Relaxed structures from a DFT study of HNEt2 adsorbed on bare Mo(110)

They can include metastable forms and reference structures, such as a clean host or a free molecule. Learned potentials proposed many of the starting structures, and made any amorphous part.

A slab (C4H11Mo64N), relaxed in r2SCAN+rVV10 with the first 32 atoms held:
80
Lattice="10.8912 0 0 -3.6304 10.2683 0 0 0 28" pbc="T T F"
Mo 0.908 1.284 5
Mo 3.63 1.284 5
Mo 6.353 1.284 5
Mo 9.076 1.284 5
Mo 0 3.851 5
Mo 2.723 3.851 5
Mo 5.446 3.851 5
Mo 8.168 3.851 5
Mo -0.908 6.418 5
Mo 1.815 6.418 5
Mo 4.538 6.418 5
Mo 7.261 6.418 5
Mo -1.815 8.985 5
Mo 0.908 8.985 5
Mo 3.63 8.985 5
Mo 6.353 8.985 5
Mo 0 0 7.223
Mo 2.723 0 7.223
Mo 5.446 0 7.223
Mo 8.168 0 7.223
Mo -0.908 2.567 7.223
Mo 1.815 2.567 7.223
Mo 4.538 2.567 7.223
Mo 7.261 2.567 7.223
Mo -1.815 5.134 7.223
Mo 0.908 5.134 7.223
Mo 3.63 5.134 7.223
Mo 6.353 5.134 7.223
Mo -2.723 7.701 7.223
Mo 0 7.701 7.223
Mo 2.723 7.701 7.223
Mo 5.446 7.701 7.223
Mo 3.631 1.284 9.449
Mo 0 3.849 9.449
Mo 1.818 6.418 9.447
Mo -1.818 8.985 9.447
Mo 0.91 1.281 9.452
Mo 6.355 1.285 9.455
Mo 9.077 1.285 9.457
Mo 2.707 3.861 9.46
Mo 5.445 3.85 9.45
Mo 8.164 3.852 9.453
Mo -0.893 6.404 9.461
Mo 4.539 6.416 9.455
Mo 7.262 6.418 9.451
Mo 0.907 8.987 9.451
Mo 3.629 8.983 9.457
Mo 6.353 8.985 9.456
Mo 5.446 0.003 11.595
Mo 9.969 2.542 11.564
Mo 1.809 2.562 11.581
Mo 4.545 2.564 11.58
Mo 7.253 2.564 11.592
Mo 3.636 5.142 11.576
Mo 6.349 5.134 11.587
Mo 9.063 5.137 11.578
Mo -2.725 7.707 11.588
Mo 0.005 7.725 11.556
Mo 2.727 7.716 11.582
Mo 5.449 7.7 11.594
Mo -3.627 10.258 11.592
Mo -0.908 10.266 11.585
Mo 4.532 10.264 11.594
Mo 0.914 5.117 11.713
N 0.77 5.256 14.037
H -1.31 5.351 13.984
H 1.793 2.721 14.099
H 0.831 6.277 14.057
H 2.831 5.062 14.277
H -0.66 3.808 14.536
C -0.539 4.889 14.625
C 1.932 4.762 14.828
C 1.92 3.267 15.044
H 2.873 2.949 15.469
H 1.121 2.946 15.714
H 1.963 5.281 15.793
C -0.755 5.37 16.05
H -0.609 6.45 16.123
H -1.78 5.15 16.352
H -0.085 4.88 16.758

A slab (C4H11Mo64N), relaxed in r2SCAN+rVV10 with the first 32 atoms held:
80
Lattice="10.8912 0 0 -3.6304 10.2683 0 0 0 28" pbc="T T F"
Mo 0.908 1.284 5
Mo 3.63 1.284 5
Mo 6.353 1.284 5
Mo 9.076 1.284 5
Mo 0 3.851 5
Mo 2.723 3.851 5
Mo 5.446 3.851 5
Mo 8.168 3.851 5
Mo -0.908 6.418 5
Mo 1.815 6.418 5
Mo 4.538 6.418 5
Mo 7.261 6.418 5
Mo -1.815 8.985 5
Mo 0.908 8.985 5
Mo 3.63 8.985 5
Mo 6.353 8.985 5
Mo 0 0 7.223
Mo 2.723 0 7.223
Mo 5.446 0 7.223
Mo 8.168 0 7.223
Mo -0.908 2.567 7.223
Mo 1.815 2.567 7.223
Mo 4.538 2.567 7.223
Mo 7.261 2.567 7.223
Mo -1.815 5.134 7.223
Mo 0.908 5.134 7.223
Mo 3.63 5.134 7.223
Mo 6.353 5.134 7.223
Mo -2.723 7.701 7.223
Mo 0 7.701 7.223
Mo 2.723 7.701 7.223
Mo 5.446 7.701 7.223
Mo 5.448 3.849 9.448
Mo 1.811 6.416 9.447
Mo -1.814 8.985 9.449
Mo 0.905 1.281 9.456
Mo 3.629 1.284 9.451
Mo 6.35 1.285 9.452
Mo 9.074 1.283 9.457
Mo 2.725 3.848 9.453
Mo 0.002 3.851 9.458
Mo 8.17 3.852 9.456
Mo -0.908 6.417 9.453
Mo 4.522 6.43 9.462
Mo 7.259 6.418 9.45
Mo 0.923 8.972 9.46
Mo 3.629 8.984 9.451
Mo 6.356 8.985 9.453
Mo 0.007 0.004 11.59
Mo 2.72 0.007 11.581
Mo 5.452 0.009 11.576
Mo 8.177 0.028 11.564
Mo -0.903 2.569 11.594
Mo 1.815 2.562 11.598
Mo 4.54 2.564 11.591
Mo 7.255 2.576 11.596
Mo 0.903 5.116 11.58
Mo 3.621 5.11 11.557
Mo 6.356 5.123 11.584
Mo 9.07 5.133 11.591
Mo -2.722 7.702 11.579
Mo 0 7.693 11.58
Mo 5.459 7.695 11.583
Mo 2.715 7.715 11.717
H 5.012 7.402 13.779
N 2.933 7.665 14.047
H 0.149 7.649 14.065
H 2.68 6.692 14.222
H 1.897 9.477 14.297
C 4.324 7.85 14.524
H 4.523 8.923 14.559
C 1.992 8.521 14.828
C 0.645 7.869 15.021
H 0.731 6.924 15.565
H -0.02 8.533 15.576
H 4.484 6.074 15.736
C 4.617 7.154 15.842
H 2.434 8.738 15.805
H 5.653 7.335 16.131
H 3.973 7.507 16.649

A slab (C4H11Mo64N), relaxed in r2SCAN+rVV10 with the first 32 atoms held:
80
Lattice="10.8912 0 0 -3.6304 10.2683 0 0 0 28" pbc="T T F"
Mo 0.908 1.284 5
Mo 3.63 1.284 5
Mo 6.353 1.284 5
Mo 9.076 1.284 5
Mo 0 3.851 5
Mo 2.723 3.851 5
Mo 5.446 3.851 5
Mo 8.168 3.851 5
Mo -0.908 6.418 5
Mo 1.815 6.418 5
Mo 4.538 6.418 5
Mo 7.261 6.418 5
Mo -1.815 8.985 5
Mo 0.908 8.985 5
Mo 3.63 8.985 5
Mo 6.353 8.985 5
Mo 0 0 7.223
Mo 2.723 0 7.223
Mo 5.446 0 7.223
Mo 8.168 0 7.223
Mo -0.908 2.567 7.223
Mo 1.815 2.567 7.223
Mo 4.538 2.567 7.223
Mo 7.261 2.567 7.223
Mo -1.815 5.134 7.223
Mo 0.908 5.134 7.223
Mo 3.63 5.134 7.223
Mo 6.353 5.134 7.223
Mo -2.723 7.701 7.223
Mo 0 7.701 7.223
Mo 2.723 7.701 7.223
Mo 5.446 7.701 7.223
Mo 8.17 3.848 9.448
Mo -0.004 3.853 9.45
Mo -0.91 6.42 9.45
Mo 4.538 6.42 9.446
Mo 0.907 1.285 9.456
Mo 3.632 1.28 9.454
Mo 6.35 1.286 9.45
Mo 9.074 1.28 9.455
Mo 2.724 3.851 9.452
Mo 5.429 3.862 9.462
Mo 1.832 6.408 9.462
Mo 7.264 6.415 9.454
Mo -1.813 8.987 9.457
Mo 0.908 8.982 9.45
Mo 3.629 8.986 9.452
Mo 6.353 8.982 9.457
Mo 8.166 0.005 11.589
Mo 1.784 2.55 11.561
Mo 4.544 2.55 11.591
Mo 7.274 2.568 11.583
Mo 9.975 2.568 11.597
Mo -1.813 5.133 11.592
Mo 0.89 5.12 11.567
Mo 6.368 5.148 11.563
Mo -2.715 7.701 11.597
Mo -0.005 7.698 11.587
Mo 2.724 7.704 11.586
Mo 5.464 7.715 11.57
Mo -3.63 10.266 11.594
Mo -0.909 10.258 11.592
Mo 1.816 10.265 11.58
Mo 3.63 5.136 11.712
H 3.883 2.812 13.691
N 3.648 4.883 14.043
H 3.245 7.681 14.013
H 2.638 4.889 14.192
C 4.138 3.554 14.479
H 5.209 6.216 14.454
H 5.226 3.607 14.553
C 4.237 5.959 14.888
C 3.344 7.173 14.983
H 2.343 6.914 15.335
H 2.404 2.928 15.597
C 3.482 3.038 15.747
H 3.777 7.904 15.667
H 4.417 5.564 15.893
H 3.884 2.055 15.995
H 3.65 3.697 16.6

A slab (C4H11Mo64N), relaxed in r2SCAN+rVV10 with the first 32 atoms held:
80
Lattice="10.8912 0 0 -3.6304 10.2683 0 0 0 28" pbc="T T F"
Mo 0.908 1.284 5
Mo 3.63 1.284 5
Mo 6.353 1.284 5
Mo 9.076 1.284 5
Mo 0 3.851 5
Mo 2.723 3.851 5
Mo 5.446 3.851 5
Mo 8.168 3.851 5
Mo -0.908 6.418 5
Mo 1.815 6.418 5
Mo 4.538 6.418 5
Mo 7.261 6.418 5
Mo -1.815 8.985 5
Mo 0.908 8.985 5
Mo 3.63 8.985 5
Mo 6.353 8.985 5
Mo 0 0 7.223
Mo 2.723 0 7.223
Mo 5.446 0 7.223
Mo 8.168 0 7.223
Mo -0.908 2.567 7.223
Mo 1.815 2.567 7.223
Mo 4.538 2.567 7.223
Mo 7.261 2.567 7.223
Mo -1.815 5.134 7.223
Mo 0.908 5.134 7.223
Mo 3.63 5.134 7.223
Mo 6.353 5.134 7.223
Mo -2.723 7.701 7.223
Mo 0 7.701 7.223
Mo 2.723 7.701 7.223
Mo 5.446 7.701 7.223
Mo 6.355 1.282 9.449
Mo 8.165 3.852 9.448
Mo -0.906 6.418 9.448
Mo 0.906 8.985 9.447
Mo 0.91 1.285 9.458
Mo 3.634 1.282 9.454
Mo 9.077 1.286 9.455
Mo -0.001 3.85 9.451
Mo 2.723 3.85 9.453
Mo 5.431 3.863 9.463
Mo 1.832 6.406 9.461
Mo 4.541 6.417 9.45
Mo 7.261 6.418 9.454
Mo -1.817 8.982 9.457
Mo 3.628 8.988 9.451
Mo 6.352 8.987 9.458
Mo 5.445 0 11.593
Mo 8.167 0.005 11.597
Mo 4.541 2.55 11.569
Mo 1.808 2.553 11.583
Mo 7.264 2.557 11.582
Mo 9.971 2.567 11.583
Mo -1.81 5.134 11.579
Mo 0.892 5.147 11.57
Mo 6.355 5.143 11.591
Mo -2.716 7.705 11.587
Mo -0.002 7.71 11.589
Mo 2.731 7.719 11.56
Mo 5.445 7.724 11.577
Mo -0.9 10.256 11.589
Mo 7.256 10.265 11.592
Mo 3.63 5.107 11.722
H 2.254 2.766 13.947
H 6.411 4.947 13.876
H 1.386 5.27 13.976
N 3.482 5.149 14.078
H 3.585 6.163 14.146
C 2.143 4.823 14.641
H 4.63 3.494 14.673
C 1.902 3.34 14.821
C 5.883 5.239 14.8
H 5.805 6.327 14.829
H 0.838 3.144 14.947
C 4.544 4.554 14.932
H 6.545 4.918 15.607
H 2.031 5.334 15.608
H 2.436 2.933 15.681
H 4.213 4.614 15.977

A slab (C4H11Mo64N), relaxed in rev-vdW-DF2 with the first 32 atoms held:
80
Lattice="10.9054 0 0 -3.6351 10.2817 0 0 0 28.0364" pbc="T T F"
Mo 0.909 1.286 5.007
Mo 3.635 1.286 5.007
Mo 6.361 1.286 5.007
Mo 9.088 1.286 5.007
Mo 0 3.856 5.007
Mo 2.727 3.856 5.007
Mo 5.453 3.856 5.007
Mo 8.179 3.856 5.007
Mo -0.909 6.426 5.007
Mo 1.817 6.426 5.007
Mo 4.544 6.426 5.007
Mo 7.27 6.426 5.007
Mo -1.817 8.997 5.007
Mo 0.909 8.997 5.007
Mo 3.635 8.997 5.007
Mo 6.361 8.997 5.007
Mo 0 0 7.232
Mo 2.727 0 7.232
Mo 5.453 0 7.232
Mo 8.179 0 7.232
Mo -0.909 2.57 7.232
Mo 1.817 2.57 7.232
Mo 4.544 2.57 7.232
Mo 7.27 2.57 7.232
Mo -1.817 5.141 7.232
Mo 0.909 5.141 7.232
Mo 3.635 5.141 7.232
Mo 6.361 5.141 7.232
Mo -2.727 7.711 7.232
Mo 0 7.711 7.232
Mo 2.727 7.711 7.232
Mo 5.453 7.711 7.232
Mo 0.911 1.282 9.463
Mo 3.636 1.286 9.46
Mo 6.364 1.287 9.466
Mo 9.089 1.287 9.467
Mo 0.001 3.855 9.46
Mo 2.71 3.867 9.471
Mo 5.452 3.855 9.461
Mo 8.175 3.856 9.465
Mo -0.893 6.412 9.472
Mo 1.82 6.425 9.46
Mo 4.546 6.426 9.465
Mo 7.271 6.427 9.461
Mo -1.82 8.997 9.458
Mo 0.909 9 9.462
Mo 3.633 8.994 9.466
Mo 6.361 8.998 9.466
Mo 2.726 0 11.599
Mo 5.453 0.004 11.607
Mo 9.983 2.548 11.582
Mo 1.809 2.566 11.591
Mo 4.55 2.568 11.593
Mo 7.265 2.569 11.605
Mo 6.358 5.141 11.6
Mo 9.078 5.142 11.587
Mo 3.64 5.151 11.588
Mo -2.729 7.718 11.6
Mo 0.006 7.736 11.569
Mo 2.732 7.727 11.596
Mo 5.457 7.71 11.607
Mo -3.631 10.273 11.605
Mo 4.54 10.279 11.606
Mo 0.919 5.123 11.731
H -1.284 5.421 14.015
H 0.882 6.332 14.049
H 1.831 2.748 14.148
N 0.803 5.301 14.061
H 2.875 5.091 14.278
H -0.647 3.881 14.621
C -0.51 4.971 14.673
C 1.973 4.807 14.85
C 1.954 3.312 15.094
H 2.91 2.996 15.534
H 1.144 3.001 15.769
H 2.022 5.348 15.812
C -0.71 5.505 16.086
H -0.556 6.595 16.119
H -1.741 5.303 16.408
H -0.033 5.035 16.813

A slab (C4H11Mo64N), relaxed in vdW-DF2 with the first 32 atoms held:
80
Lattice="11.1831 0 0 -3.7277 10.5435 0 0 0 28.7504" pbc="T T F"
Mo 0.932 1.318 5.134
Mo 3.727 1.318 5.134
Mo 6.523 1.318 5.134
Mo 9.319 1.318 5.134
Mo 0 3.954 5.134
Mo 2.796 3.954 5.134
Mo 5.592 3.954 5.134
Mo 8.387 3.954 5.134
Mo -0.932 6.59 5.134
Mo 1.864 6.59 5.134
Mo 4.66 6.59 5.134
Mo 7.456 6.59 5.134
Mo -1.864 9.226 5.134
Mo 0.932 9.226 5.134
Mo 3.727 9.226 5.134
Mo 6.523 9.226 5.134
Mo 0 0 7.417
Mo 2.796 0 7.417
Mo 5.592 0 7.417
Mo 8.387 0 7.417
Mo -0.932 2.636 7.417
Mo 1.864 2.636 7.417
Mo 4.66 2.636 7.417
Mo 7.456 2.636 7.417
Mo -1.864 5.272 7.417
Mo 0.932 5.272 7.417
Mo 3.727 5.272 7.417
Mo 6.523 5.272 7.417
Mo -2.796 7.907 7.417
Mo 0 7.907 7.417
Mo 2.796 7.907 7.417
Mo 5.592 7.907 7.417
Mo 0.934 1.315 9.708
Mo 3.729 1.318 9.704
Mo 6.526 1.319 9.71
Mo 9.321 1.321 9.711
Mo 0.002 3.954 9.706
Mo 2.775 3.968 9.718
Mo 5.592 3.953 9.705
Mo 8.383 3.954 9.709
Mo -0.912 6.574 9.719
Mo 1.863 6.587 9.709
Mo 4.663 6.59 9.709
Mo 7.455 6.592 9.705
Mo -1.866 9.226 9.703
Mo 0.932 9.23 9.707
Mo 3.725 9.223 9.71
Mo 6.523 9.227 9.71
Mo 2.797 -0.001 11.897
Mo 5.592 0.005 11.903
Mo 1.853 2.632 11.882
Mo 4.666 2.633 11.89
Mo 7.451 2.635 11.901
Mo 10.237 2.616 11.885
Mo 3.736 5.284 11.88
Mo 6.522 5.272 11.898
Mo 9.31 5.269 11.875
Mo -2.799 7.913 11.896
Mo 0.008 7.933 11.867
Mo 2.803 7.926 11.892
Mo 5.597 7.908 11.902
Mo -3.724 10.536 11.901
Mo 4.656 10.542 11.903
Mo 0.944 5.255 12.06
N 0.894 5.469 14.521
H -1.198 5.621 14.546
H 0.999 6.487 14.487
H 1.9 2.881 14.687
H 2.972 5.209 14.713
H -0.581 4.118 15.212
C -0.427 5.197 15.197
C 2.088 4.965 15.309
C 2.048 3.464 15.601
H 3.002 3.156 16.035
H 2.168 5.526 16.246
H 1.256 3.198 16.303
C -0.572 5.807 16.601
H -0.39 6.886 16.577
H -1.592 5.649 16.958
H 0.109 5.357 17.325
